Relaxed structures: Bi2AlS4I

Biaxial strain was applied to Bi2AlS4I in the (001) plane. Positive strain is tensile. Indices refer to the conventional cell of the ordered crystal (C2/m). The atoms and the rest of the lattice relaxed, so that the only stress is the imposed one.

Bi2AlS4I (C2/m), relaxed in r2SCAN (VASP):
{"group": "C2/m", "cell": {"a": 12.158, "b": 3.832, "c": 10.217, "beta": 117.23}, "sites": [["Al", "2a", 0, 0, 0], ["Bi", "4i", 0.2085, 0, 0.7793], ["I", "2d", 0, 0.5, 0.5], ["S", "4i", 0.1084, 0.5, 0.9453], ["S", "4i", 0.1514, 0, 0.2487]]}

Bi2AlS4I (C2/m), relaxed in LDA (GPAW):
{"group": "C2/m", "cell": {"a": 11.798, "b": 3.779, "c": 9.702, "beta": 115.9}, "sites": [["Al", "2a", 0, 0, 0], ["Bi", "4i", 0.2071, 0, 0.7731], ["I", "2d", 0, 0.5, 0.5], ["S", "4i", 0.11, 0.5, 0.9422], ["S", "4i", 0.1484, 0, 0.258]]}

Bi2AlS4I (C2/m), -2% biaxial strain in the (001) plane, relaxed in r2SCAN (VASP):
{"group": "C2/m", "cell": {"a": 11.913, "b": 3.755, "c": 10.348, "beta": 116.48}, "sites": [["Al", "2a", 0, 0, 0], ["Bi", "4i", 0.2064, 0, 0.7776], ["I", "2d", 0, 0.5, 0.5], ["S", "4i", 0.1118, 0.5, 0.9499], ["S", "4i", 0.1481, 0, 0.2477]]}

Bi2AlS4I (C2/m), -2% biaxial strain in the (001) plane, relaxed in PBEsol (VASP):
{"group": "C2/m", "cell": {"a": 11.72, "b": 3.73, "c": 10.136, "beta": 116.1}, "sites": [["Al", "2a", 0, 0, 0], ["Bi", "4i", 0.2036, 0, 0.7753], ["I", "2d", 0, 0.5, 0.5], ["S", "4i", 0.1126, 0.5, 0.9477], ["S", "4i", 0.1474, 0, 0.2516]]}

Bi2AlS4I (C2/m), -1% biaxial strain in the (001) plane, relaxed in r2SCAN (VASP):
{"group": "C2/m", "cell": {"a": 12.034, "b": 3.793, "c": 10.278, "beta": 116.84}, "sites": [["Al", "2a", 0, 0, 0], ["Bi", "4i", 0.2074, 0, 0.7784], ["I", "2d", 0, 0.5, 0.5], ["S", "4i", 0.11, 0.5, 0.9476], ["S", "4i", 0.1498, 0, 0.2482]]}

Bi2AlS4I (C2/m), -1% biaxial strain in the (001) plane, relaxed in PBEsol (VASP):
{"group": "C2/m", "cell": {"a": 11.839, "b": 3.768, "c": 10.061, "beta": 116.46}, "sites": [["Al", "2a", 0, 0, 0], ["Bi", "4i", 0.2045, 0, 0.7762], ["I", "2d", 0, 0.5, 0.5], ["S", "4i", 0.1107, 0.5, 0.945], ["S", "4i", 0.1494, 0, 0.2522]]}

Bi2AlS4I (C2/m), +1% biaxial strain in the (001) plane, relaxed in r2SCAN (VASP):
{"group": "C2/m", "cell": {"a": 12.28, "b": 3.87, "c": 10.173, "beta": 117.66}, "sites": [["Al", "2a", 0, 0, 0], ["Bi", "4i", 0.2094, 0, 0.7802], ["I", "2d", 0, 0.5, 0.5], ["S", "4i", 0.1068, 0.5, 0.9432], ["S", "4i", 0.1532, 0, 0.2488]]}

Bi2AlS4I (C2/m), +1% biaxial strain in the (001) plane, relaxed in PBEsol (VASP):
{"group": "C2/m", "cell": {"a": 12.081, "b": 3.844, "c": 9.955, "beta": 117.32}, "sites": [["Al", "2a", 0, 0, 0], ["Bi", "4i", 0.206, 0, 0.7783], ["I", "2d", 0, 0.5, 0.5], ["S", "4i", 0.107, 0.5, 0.9402], ["S", "4i", 0.1535, 0, 0.2528]]}

Bi2AlS4I (C2/m), +2% biaxial strain in the (001) plane, relaxed in r2SCAN (VASP):
{"group": "C2/m", "cell": {"a": 12.402, "b": 3.908, "c": 10.139, "beta": 118.11}, "sites": [["Al", "2a", 0, 0, 0], ["Bi", "4i", 0.2103, 0, 0.7811], ["I", "2d", 0, 0.5, 0.5], ["S", "4i", 0.1053, 0.5, 0.9412], ["S", "4i", 0.1549, 0, 0.2489]]}

Bi2AlS4I (C2/m), +2% biaxial strain in the (001) plane, relaxed in PBEsol (VASP):
{"group": "C2/m", "cell": {"a": 12.201, "b": 3.882, "c": 9.92, "beta": 117.79}, "sites": [["Al", "2a", 0, 0, 0], ["Bi", "4i", 0.2066, 0, 0.7793], ["I", "2d", 0, 0.5, 0.5], ["S", "4i", 0.1054, 0.5, 0.938], ["S", "4i", 0.1556, 0, 0.2529]]}

Bi2AlS4I (C2/m), +2% biaxial strain in the (001) plane, relaxed in LDA (GPAW):
{"group": "C2/m", "cell": {"a": 12.034, "b": 3.855, "c": 9.589, "beta": 116.73}, "sites": [["Al", "2a", 0, 0, 0], ["Bi", "4i", 0.2084, 0, 0.7747], ["I", "2d", 0, 0.5, 0.5], ["S", "4i", 0.1068, 0.5, 0.9377], ["S", "4i", 0.1525, 0, 0.259]]}

Bi2AlS4I (C2/m), +2% biaxial strain in the (001) plane, other dimensions held, relaxed in r2SCAN (VASP):
{"group": "C2/m", "cell": {"a": 12.402, "b": 3.908, "c": 10.262, "beta": 117.7}, "sites": [["Al", "2a", 0, 0, 0], ["Bi", "4i", 0.2108, 0, 0.7827], ["I", "2d", 0, 0.5, 0.5], ["S", "4i", 0.1064, 0.5, 0.9432], ["S", "4i", 0.1537, 0, 0.2455]]}

Bi2AlS4I (C2/m), +2% biaxial strain in the (001) plane, other dimensions held, relaxed in PBEsol (VASP):
{"group": "C2/m", "cell": {"a": 12.201, "b": 3.882, "c": 10.043, "beta": 117.34}, "sites": [["Al", "2a", 0, 0, 0], ["Bi", "4i", 0.2069, 0, 0.7809], ["I", "2d", 0, 0.5, 0.5], ["S", "4i", 0.1067, 0.5, 0.9402], ["S", "4i", 0.1544, 0, 0.2493]]}
